Relaxed surfaces of SrRu2Si2 (I4/mmm)

Miller indices refer to the conventional cell with roughly a = 4.2 Å, c = 10.2 Å. A slab's termination, or an adsorbate's site, needn't be the most stable one. Unless it was free, the lattice is the bulk crystal's, which may come from another functional.

A (001) slab (8 Ru, 8 Si and 4 Sr atoms), relaxed in RPBE:
20
Lattice="6.067 0 0 0 6.067 0 0 0 25.7483" pbc="T T F"
Sr 0 0 7.947
Si 3.033 0 9.275
Si 0 3.033 9.275
Ru 1.524 1.524 10.279
Ru 4.543 1.524 10.279
Ru 1.524 4.543 10.279
Ru 4.543 4.543 10.279
Si 0 0 11.331
Si 3.033 3.033 11.349
Sr 3.033 0 12.874
Sr 0 3.033 12.874
Si 0 0 14.399
Si 3.033 3.033 14.417
Ru 1.509 1.509 15.47
Ru 4.558 1.509 15.47
Ru 1.509 4.558 15.47
Ru 4.558 4.558 15.47
Si 3.033 0 16.473
Si 0 3.033 16.473
Sr 3.033 3.033 17.802

A (001) slab with H added as an adsorbate (1 H, 8 Ru, 8 Si and 4 Sr atoms), relaxed in RPBE with the first 11 atoms held:
21
Lattice="6.067 0 0 0 6.067 0 0 0 25.7483" pbc="T T F"
Sr 0 0 6.697
Si 3.033 0 8.025
Si 0 3.033 8.025
Ru 1.524 1.524 9.029
Ru 4.543 1.524 9.029
Ru 1.524 4.543 9.029
Ru 4.543 4.543 9.029
Si 0 0 10.081
Si 3.033 3.033 10.099
Sr 3.033 0 11.624
Sr 0 3.033 11.624
Si 0.002 0 13.165
Si 3.036 3.033 13.201
Ru 1.51 1.506 14.238
Ru 4.561 1.505 14.241
Ru 1.51 4.561 14.238
Ru 4.561 4.562 14.241
Si 3.034 0 15.189
Si 0.002 3.033 15.292
Sr 3.038 3.033 16.556
H 6.06 3.033 16.891

A (001) slab with H added as an adsorbate (1 H, 8 Ru, 8 Si and 4 Sr atoms), relaxed in RPBE with the first 11 atoms held:
21
Lattice="6.067 0 0 0 6.067 0 0 0 25.7483" pbc="T T F"
Sr 0 0 6.697
Si 3.033 0 8.025
Si 0 3.033 8.025
Ru 1.524 1.524 9.029
Ru 4.543 1.524 9.029
Ru 1.524 4.543 9.029
Ru 4.543 4.543 9.029
Si 0 0 10.081
Si 3.033 3.033 10.099
Sr 3.033 0 11.624
Sr 0 3.033 11.624
Si 0.011 0 13.079
Si 3.015 3.033 13.139
Ru 1.52 1.506 14.192
Ru 4.558 1.493 14.247
Ru 1.52 4.561 14.192
Ru 4.558 4.574 14.247
H 4.839 0 15.216
Si 0.013 3.033 15.171
Si 2.925 0 15.344
Sr 3.007 3.033 16.565

A (001) slab with CH3 added as an adsorbate (1 C, 3 H, 8 Ru, 8 Si and 4 Sr atoms), relaxed in RPBE with the first 11 atoms held:
24
Lattice="6.067 0 0 0 6.067 0 0 0 25.7483" pbc="T T F"
Sr 0 0 6.697
Si 3.033 0 8.025
Si 0 3.033 8.025
Ru 1.524 1.524 9.029
Ru 4.543 1.524 9.029
Ru 1.524 4.543 9.029
Ru 4.543 4.543 9.029
Si 0 0 10.081
Si 3.033 3.033 10.099
Sr 3.033 0 11.624
Sr 0 3.033 11.624
Si 0 0 13.171
Si 3.033 3.033 13.21
Ru 4.568 1.513 14.244
Ru 4.568 4.554 14.244
Ru 1.498 1.511 14.25
Ru 1.498 4.556 14.25
Si 3.035 0 15.161
Si 0.004 3.033 15.342
Sr 3.036 3.033 16.527
C 5.964 3.033 17.378
H 5.445 2.125 17.735
H 5.445 3.942 17.735
H 0.843 3.033 17.957

A (001) slab with CH3 added as an adsorbate (1 C, 3 H, 8 Ru, 8 Si and 4 Sr atoms), relaxed in RPBE with the first 11 atoms held:
24
Lattice="6.067 0 0 0 6.067 0 0 0 25.7483" pbc="T T F"
Sr 0 0 6.697
Si 3.033 0 8.025
Si 0 3.033 8.025
Ru 1.524 1.524 9.029
Ru 4.543 1.524 9.029
Ru 1.524 4.543 9.029
Ru 4.543 4.543 9.029
Si 0 0 10.081
Si 3.033 3.033 10.099
Sr 3.033 0 11.624
Sr 0 3.033 11.624
Si 0.002 0 13.173
Si 3.033 3.033 13.209
Ru 4.556 1.499 14.243
Ru 4.556 4.568 14.243
Ru 1.514 1.497 14.253
Ru 1.514 4.57 14.253
Si 6.064 3.033 15.158
Si 3.043 0 15.347
Sr 3.006 3.033 16.519
C 3.055 0 17.386
H 2.033 0 17.803
H 3.614 0.847 17.83
H 3.614 5.22 17.83
